YFe4As2 (P42/mnm)

The starting structure is a guess, made by putting other elements into another crystal's structure, and relaxing or resizing it with learned potentials.

How was it computed?
PBEsol: plane-wave DFT (our DFT code), gave the structure
HSE06: hybrid DFT (our DFT code), at the PBEsol geometry
MACE-MPA-0: machine-learned potential, relaxed for itself

Computing times, on virtual CPUs of a shared AMD EPYC server
Method | k-points | One run
PBEsol (our DFT code) | 4×4×9 | 1.7 min on 1 CPU
r2SCAN (our DFT code) | 4×4×9 | 52 s on 2 CPUs
MS-PBEl (VASP) | 4×4×9 | not given
HISS (our DFT code) | 4×4×9 | 77 s on 16 CPUs
HSE06 (our DFT code) | 4×4×9 | 71 s on 16 CPUs
MACE-MPA-0 | n/a | under 1 s on 1 CPU
PBEsol+DMFT (w2dynamics) | 10×6×6 | not given
One run is the wall time to compute the 14-atom cell from scratch, at fixed geometry with those k-points, plus any analysis of its bands, orbitals and charges, which differs between methods. DMFT's k-points and times are for primitive cells, which can have fewer atoms, and one run covers its bands and all the iterations of its loop.

PBEsol: This metal's phonons change too much with the k-mesh or smearing to give. HSE06 tends to make a metal's bands too wide and its moments too large, so a GGA is often nearer to measurement. Bulk YFe4As2 was computed with parallel spins. At its relaxed geometry under PBEsol, the lower of two antiparallel starts ends within 15 meV per magnetic atom, so the true order is left open.

Where are the atoms?
data_YFe4As2
_symmetry_space_group_name_H-M 'P42/mnm'
_symmetry_Int_Tables_number 136
_cell_length_a 7.145
_cell_length_b 7.145
_cell_length_c 3.659
_cell_angle_alpha 90
_cell_angle_beta 90
_cell_angle_gamma 90
loop_
_atom_site_label
_atom_site_fract_x
_atom_site_fract_y
_atom_site_fract_z
Fe1 0.1453 0.5788 0
As1 0.2792 0.2792 0
Y1 0 0 0

What is known of its stability?
At 0 K, PBEsol finds no imaginary vibration at the zone centre.

What does the calculation predict?
Formation energy (eV/atom): PBEsol gives −0.503, MACE-MPA-0 gives −0.441
Spin moment per atom (μB): PBEsol gives 0.35, HSE06 gives 1.51
Volume per atom (Å³): PBEsol gives 13.34, MACE-MPA-0 gives 14.34
Bulk modulus (GPa): PBEsol gives 178, MACE-MPA-0 gives 111

It has no band gap in PBEsol, and the states at the Fermi level are mainly Fe d. It has none in HISS or HSE06 either. Dynamical mean-field theory (PBEsol+DMFT in w2dynamics; U = 6.6 eV and J = 0.82 eV on Fe d; a static U of 2 eV on As p) describes the paramagnet at 600 K. Such results depend on U and J, and some true Mott insulators stay metals. The paramagnet is a Fermi liquid. It has a mass enhancement of 1.9 and no large unscreened d moment.